Relaxed point defects in Zn3MgO4 (Pmn21)

Each is one defect in a periodic cell, named by the atoms that it adds and removes. Nearby atoms may have rearranged, and its site needn't be the most stable one. Unless it was free, the lattice is the bulk crystal's, which may come from another functional.

One interstitial Mg atom (Mg21O80Zn60, charge +2), loosely relaxed in r2SCAN+rVV10:
161
Lattice="-12.9372 0 0 -6.4686 -5.6014 10.342 -6.4686 11.2028 5.171" pbc="T T T"
O -12.937 -0.967 1.963
O -9.671 -0.971 1.954
O -3.267 -0.972 1.955
O -6.469 -0.909 2.028
O -14.586 1.775 1.977
O -11.286 1.776 1.975
O -8.099 1.863 1.997
O -4.838 1.863 1.999
Zn -12.936 0.903 2.594
Mg -9.674 0.883 2.596
Mg -3.261 0.882 2.597
Zn -14.616 3.617 2.59
Zn -11.259 3.618 2.588
Zn -8.089 3.737 2.602
Zn -4.854 3.738 2.602
Zn -6.469 0.991 2.656
O -12.938 6.616 4.434
O -14.428 9.278 4.457
O -11.445 9.277 4.457
O -14.547 -1.865 4.564
O -11.329 -1.867 4.564
O -8.068 -1.838 4.614
O -4.869 -1.838 4.614
O -16.172 0.932 4.56
O -12.935 0.922 4.568
O -9.698 0.93 4.56
O -6.467 0.947 4.622
O -8.072 3.735 4.582
O -4.865 3.737 4.581
O -14.532 3.757 4.557
O -11.341 3.756 4.556
O -16.188 6.511 4.552
O -9.688 6.51 4.554
O -6.469 6.504 4.56
O -17.777 9.323 4.565
O -8.096 9.323 4.565
Mg -12.936 4.714 5.135
Zn -16.157 -0.936 5.2
Mg -12.937 -0.936 5.17
Zn -9.718 -0.939 5.198
Mg -6.468 -0.903 5.23
Zn -14.548 1.87 5.169
Zn -11.321 1.87 5.169
Zn -8.098 1.875 5.218
Zn -4.835 1.878 5.215
Zn -16.178 4.624 5.195
Zn -9.696 4.622 5.197
Mg -6.469 4.656 5.205
Zn -17.814 7.454 5.184
Zn -8.062 7.453 5.183
Zn -16.141 10.217 5.162
Zn -9.733 10.216 5.163
Mg -6.468 10.247 5.179
Zn -14.655 7.418 5.268
Zn -11.222 7.418 5.269
Mg -12.937 10.361 5.277
O -12.937 -0.947 7.131
O -14.565 1.857 7.149
O -11.312 1.855 7.149
O -12.937 4.705 7.087
O -14.553 -3.778 7.162
O -11.318 -3.779 7.162
O -8.073 -3.702 7.156
O -4.859 -3.704 7.154
O -16.147 -0.917 7.174
O -9.728 -0.919 7.173
O -6.467 -0.894 7.198
O -17.769 1.872 7.203
O -8.103 1.87 7.206
O -16.17 4.678 7.173
O -9.703 4.675 7.176
O -6.468 4.657 7.178
O -17.783 7.446 7.153
O -8.091 7.445 7.153
O -14.559 7.472 7.182
O -11.315 7.47 7.183
Zn -12.94 0.929 7.747
Zn -14.531 3.725 7.726
Zn -11.344 3.723 7.726
Zn -14.541 -1.889 7.763
Zn -11.334 -1.889 7.763
Zn -17.774 -1.846 7.751
Zn -8.099 -1.842 7.754
Mg -16.16 0.933 7.791
Mg -9.715 0.933 7.79
Zn -6.465 0.975 7.804
Zn -17.781 3.737 7.801
Zn -8.09 3.735 7.803
Zn -19.405 6.538 7.788
Mg -16.181 6.535 7.768
Zn -12.938 6.537 7.795
Mg -9.693 6.534 7.767
Zn -17.782 9.316 7.76
Zn -14.542 9.338 7.83
Zn -11.334 9.337 7.829
Zn -8.093 9.315 7.76
O -16.134 -4.722 9.72
O -9.738 -4.723 9.723
O -6.467 -4.708 9.738
O -17.762 -1.918 9.727
O -14.546 -1.864 9.74
O -11.333 -1.865 9.74
O -8.114 -1.918 9.728
O -12.94 0.915 9.733
O -14.515 3.724 9.703
O -11.362 3.721 9.703
O -16.167 6.566 9.714
O -9.712 6.567 9.714
O -12.934 -4.658 9.753
O -19.408 0.885 9.825
O -16.19 0.935 9.771
O -9.688 0.932 9.769
O -21.031 3.745 9.818
O -17.783 3.746 9.816
O -19.408 6.503 9.776
O -12.94 6.531 9.75
Mg -19.406 -1.039 10.244
Zn -17.774 -3.784 10.344
Zn -8.097 -3.785 10.346
Mg -12.939 -0.938 10.342
Zn -14.545 1.868 10.339
Zn -11.334 1.864 10.34
Zn -16.105 4.692 10.253
Mg -12.938 4.673 10.338
Zn -9.774 4.692 10.25
Zn -14.558 -3.715 10.369
Zn -11.311 -3.714 10.372
Zn -16.172 -0.959 10.356
Zn -9.707 -0.963 10.356
Zn -21.021 1.863 10.365
Zn -17.796 1.866 10.366
Mg -19.407 4.661 10.384
Zn -21.022 7.477 10.353
Zn -17.793 7.476 10.354
Zn -14.55 7.49 10.363
Zn -11.332 7.49 10.361
O -19.406 -1.187 12.208
O -22.821 4.783 12.245
O -15.988 4.785 12.247
O -16.194 -0.917 12.337
O -12.94 -0.939 12.303
O -9.683 -0.92 12.337
O -14.587 1.855 12.327
O -11.288 1.852 12.327
O -12.934 4.692 12.292
O -20.915 1.916 12.438
O -17.895 1.918 12.438
O -19.404 4.516 12.406
Zn -19.403 0.58 12.726
Zn -21.294 3.887 12.744
Zn -17.514 3.889 12.746
Mg -22.613 0.932 12.935
Mg -16.198 0.933 12.936
Zn -12.939 0.923 12.926
Zn -14.477 3.707 12.939
Zn -11.392 3.704 12.939
Mg -22.676 6.6 12.941
Mg -16.131 6.602 12.944
Zn -12.934 6.562 12.934
Zn -19.404 6.522 12.961
Mg -19.406 2.764 13.752

One Mg vacancy (Mg19O80Zn60, charge -2), relaxed in r2SCAN+rVV10:
159
Lattice="-12.9372 0 0 -6.4686 -5.6014 10.342 -6.4686 11.2028 5.171" pbc="T T T"
O -6.47 -0.93 1.933
O -12.936 -0.939 1.973
O -9.712 -0.935 1.973
O -3.225 -0.938 1.974
O -14.567 1.836 1.979
O -11.305 1.838 1.981
O -8.105 1.862 1.96
O -4.832 1.862 1.96
Zn -6.468 0.956 2.545
Zn -14.575 3.718 2.538
Zn -11.3 3.721 2.539
Mg -9.701 0.923 2.573
Mg -3.235 0.922 2.571
Zn -12.936 0.956 2.593
Zn -8.09 3.731 2.576
Zn -4.85 3.732 2.575
O -12.938 4.683 2.579
O -8.07 -1.861 4.527
O -4.868 -1.861 4.526
O -16.181 0.905 4.528
O -9.69 0.907 4.53
O -6.466 0.933 4.518
O -16.184 6.529 4.545
O -9.691 6.527 4.546
O -14.543 -1.871 4.569
O -11.332 -1.873 4.568
O -12.936 0.905 4.575
O -14.626 3.681 4.583
O -11.249 3.683 4.584
O -8.055 3.736 4.554
O -4.882 3.737 4.553
O -6.47 6.516 4.571
O -12.938 6.622 4.59
O -17.81 9.329 4.567
O -8.065 9.329 4.568
O -14.555 9.36 4.556
O -11.323 9.359 4.557
Mg -12.938 4.664 4.861
Mg -6.469 -0.921 5.12
Mg -12.939 10.283 5.142
Zn -16.188 -0.957 5.177
Zn -9.689 -0.957 5.175
Mg -12.937 -0.944 5.179
Zn -14.564 1.844 5.184
Zn -11.308 1.847 5.184
Zn -8.081 1.865 5.158
Zn -4.849 1.865 5.157
Zn -16.186 4.645 5.181
Zn -9.687 4.644 5.184
Mg -6.469 4.66 5.181
Zn -17.791 7.463 5.172
Zn -14.569 7.483 5.166
Zn -11.307 7.481 5.163
Zn -8.085 7.463 5.173
Zn -16.186 10.265 5.165
Zn -9.691 10.261 5.167
Mg -6.469 10.265 5.184
O -12.939 4.663 6.959
O -8.078 -3.735 7.108
O -4.856 -3.733 7.108
O -16.182 -0.92 7.136
O -12.938 -0.937 7.136
O -9.696 -0.92 7.134
O -6.47 -0.924 7.058
O -17.775 1.852 7.122
O -8.099 1.852 7.123
O -6.471 4.657 7.144
O -14.582 7.459 7.144
O -11.295 7.458 7.143
O -14.576 -3.731 7.16
O -11.296 -3.732 7.159
O -14.57 1.848 7.163
O -11.307 1.846 7.163
O -16.187 4.671 7.161
O -9.69 4.672 7.163
O -17.781 7.452 7.153
O -8.092 7.451 7.154
Zn -14.521 3.745 7.691
Zn -11.356 3.744 7.688
Zn -12.94 6.502 7.664
Zn -14.553 9.328 7.729
Zn -11.323 9.328 7.727
Zn -14.577 -1.851 7.774
Zn -11.298 -1.853 7.773
Zn -17.845 -1.843 7.811
Zn -8.034 -1.844 7.807
Mg -16.184 0.927 7.761
Zn -12.94 0.938 7.764
Mg -9.691 0.926 7.76
Zn -6.468 0.894 7.807
Zn -17.793 3.695 7.776
Zn -8.086 3.695 7.779
Zn -19.404 6.526 7.769
Mg -16.174 6.522 7.758
Mg -9.701 6.523 7.759
Zn -17.789 9.323 7.765
Zn -8.082 9.322 7.766
O -16.177 -4.688 9.714
O -12.938 -4.66 9.734
O -9.697 -4.69 9.715
O -6.467 -4.711 9.729
O -17.678 -1.927 9.694
O -8.195 -1.929 9.692
O -14.522 -1.844 9.74
O -11.351 -1.845 9.739
O -12.936 0.937 9.745
O -16.148 0.954 9.718
O -9.725 0.953 9.717
O -19.403 1.082 9.695
O -21.034 3.764 9.749
O -17.78 3.766 9.747
O -14.525 3.761 9.688
O -11.351 3.76 9.686
O -19.405 6.521 9.747
O -16.166 6.544 9.714
O -12.936 6.517 9.658
O -9.706 6.544 9.715
Zn -17.823 -3.69 10.337
Zn -14.58 -3.712 10.316
Zn -11.295 -3.713 10.315
Zn -8.05 -3.692 10.335
Zn -16.212 -0.932 10.333
Mg -12.936 -0.916 10.348
Zn -9.66 -0.932 10.333
Zn -21.007 1.835 10.335
Zn -17.802 1.84 10.338
Zn -14.552 1.895 10.328
Zn -11.32 1.895 10.327
Mg -19.407 4.652 10.344
Zn -16.155 4.663 10.33
Mg -12.937 4.687 10.326
Zn -9.723 4.662 10.331
Zn -14.532 7.479 10.314
Zn -11.339 7.48 10.314
Zn -21.027 7.464 10.355
Zn -17.781 7.462 10.354
O -16.153 -0.91 12.321
O -12.939 -0.922 12.309
O -9.723 -0.912 12.32
O -21.056 1.891 12.325
O -17.757 1.894 12.328
O -14.562 1.874 12.317
O -11.315 1.872 12.317
O -22.664 4.699 12.315
O -19.409 4.689 12.308
O -16.151 4.699 12.314
O -12.938 4.677 12.287
Mg -22.64 0.934 12.92
Mg -16.174 0.936 12.921
Zn -12.94 0.947 12.931
Zn -19.406 0.986 12.888
Zn -14.55 3.738 12.931
Zn -11.327 3.736 12.931
Zn -21.039 3.752 12.915
Zn -17.779 3.756 12.916
Mg -22.667 6.56 12.929
Zn -19.404 6.567 12.928
Mg -16.142 6.559 12.93
Zn -12.934 6.565 12.933

One Zn vacancy (Mg20O80Zn59, charge -2), loosely relaxed in r2SCAN+rVV10:
159
Lattice="-12.9372 0 0 -6.4686 -5.6014 10.342 -6.4686 11.2028 5.171" pbc="T T T"
O -12.944 -0.963 1.981
O -9.702 -0.963 1.999
O -6.47 -0.936 1.951
O -3.232 -0.933 1.973
O -14.598 1.87 1.992
O -8.074 1.87 1.995
O -4.838 1.869 1.996
O -11.315 1.86 2.214
Mg -9.711 0.929 2.526
Zn -12.929 0.957 2.527
Zn -11.321 3.711 2.523
Zn -6.467 0.941 2.58
Mg -3.239 0.922 2.582
Zn -14.551 3.727 2.578
Zn -8.095 3.73 2.582
Zn -4.854 3.733 2.593
O -4.864 -1.867 4.531
O -16.182 0.917 4.544
O -9.666 0.9 4.536
O -9.698 6.532 4.543
O -14.55 -1.883 4.557
O -11.332 -1.879 4.577
O -8.064 -1.882 4.551
O -12.975 0.893 4.573
O -6.457 0.912 4.563
O -14.55 3.734 4.568
O -8.066 3.737 4.572
O -4.866 3.722 4.578
O -11.332 3.765 4.567
O -16.175 6.512 4.553
O -12.936 6.522 4.568
O -6.463 6.502 4.574
O -17.801 9.305 4.569
O -14.53 9.304 4.576
O -11.327 9.348 4.573
O -8.065 9.312 4.58
Zn -11.322 1.857 5.05
Zn -16.178 -0.96 5.175
Zn -9.692 -0.955 5.162
Mg -12.947 -0.948 5.167
Mg -6.464 -0.946 5.159
Zn -4.848 1.848 5.188
Zn -14.559 1.856 5.164
Zn -8.081 1.859 5.158
Zn -16.175 4.64 5.177
Zn -9.708 4.649 5.153
Mg -12.937 4.662 5.152
Mg -6.466 4.653 5.181
Zn -17.788 7.46 5.182
Zn -14.556 7.458 5.173
Zn -11.316 7.472 5.156
Zn -8.078 7.459 5.171
Zn -16.188 10.277 5.179
Mg -12.949 10.285 5.16
Zn -9.676 10.274 5.16
Mg -6.446 10.286 5.185
O -14.575 -3.748 7.139
O -8.099 -3.738 7.128
O -4.84 -3.744 7.103
O -12.937 -0.951 7.132
O -16.162 -0.94 7.132
O -9.7 -0.938 7.146
O -6.475 -0.941 7.105
O -11.31 1.844 7.08
O -8.089 1.849 7.147
O -12.946 4.655 7.116
O -9.698 4.663 7.141
O -6.465 4.656 7.142
O -11.307 7.45 7.134
O -11.304 -3.755 7.162
O -17.777 1.839 7.169
O -14.581 1.847 7.152
O -16.181 4.663 7.158
O -17.778 7.44 7.162
O -14.572 7.438 7.151
O -8.095 7.437 7.151
Zn -12.933 0.934 7.726
Mg -9.71 0.923 7.724
Zn -11.323 3.7 7.712
Zn -12.936 6.53 7.737
Mg -9.706 6.516 7.738
Zn -14.551 9.319 7.747
Zn -11.322 9.327 7.729
Zn -17.792 -1.915 7.821
Zn -14.564 -1.887 7.774
Zn -11.316 -1.88 7.758
Zn -8.07 -1.884 7.762
Mg -16.174 0.894 7.783
Zn -6.47 0.902 7.779
Zn -17.792 3.706 7.773
Zn -14.557 3.713 7.753
Zn -8.089 3.712 7.755
Zn -19.406 6.531 7.773
Mg -16.173 6.517 7.766
Zn -17.792 9.325 7.763
Zn -8.089 9.317 7.752
O -16.011 -4.778 9.687
O -6.627 -4.774 9.687
O -9.726 -4.66 9.735
O -14.512 -1.846 9.744
O -11.33 -1.841 9.739
O -8.092 -1.842 9.737
O -17.8 -1.663 9.687
O -12.929 0.938 9.715
O -9.715 0.942 9.694
O -16.142 0.959 9.739
O -21.015 3.749 9.732
O -11.332 3.738 9.695
O -14.536 3.756 9.729
O -19.405 6.514 9.747
O -16.173 6.518 9.721
O -12.934 6.519 9.705
O -9.706 6.522 9.688
O -12.908 -4.663 9.753
O -19.437 0.946 9.753
O -17.804 3.732 9.751
Zn -14.597 -3.729 10.341
Zn -8.038 -3.729 10.344
Mg -12.931 -0.913 10.346
Zn -9.699 -0.934 10.344
Zn -17.787 1.839 10.341
Zn -21.044 1.879 10.345
Zn -14.54 1.885 10.344
Zn -11.32 1.88 10.334
Mg -12.925 4.675 10.328
Zn -9.713 4.659 10.338
Zn -21.038 7.457 10.349
Zn -14.544 7.456 10.345
Zn -11.32 7.469 10.328
Zn -11.316 -3.713 10.355
Zn -16.185 -0.99 10.351
Mg -19.401 -0.947 10.356
Zn -16.17 4.648 10.356
Mg -19.409 4.661 10.36
Zn -17.785 7.46 10.36
O -19.427 -0.898 12.324
O -16.154 -0.897 12.34
O -12.932 -0.919 12.31
O -9.712 -0.912 12.328
O -21.054 1.882 12.326
O -17.78 1.875 12.328
O -14.55 1.88 12.328
O -11.308 1.866 12.315
O -22.654 4.682 12.3
O -19.414 4.676 12.32
O -16.16 4.678 12.335
O -12.922 4.669 12.272
Mg -22.646 0.938 12.934
Mg -16.165 0.949 12.919
Zn -19.418 0.964 12.928
Zn -12.934 0.952 12.938
Zn -17.788 3.743 12.938
Zn -11.325 3.745 12.94
Zn -14.519 3.757 12.949
Zn -21.048 3.757 12.953
Mg -22.67 6.545 12.981
Mg -16.151 6.537 12.953
Zn -19.423 6.558 12.961
Zn -12.904 6.57 12.993
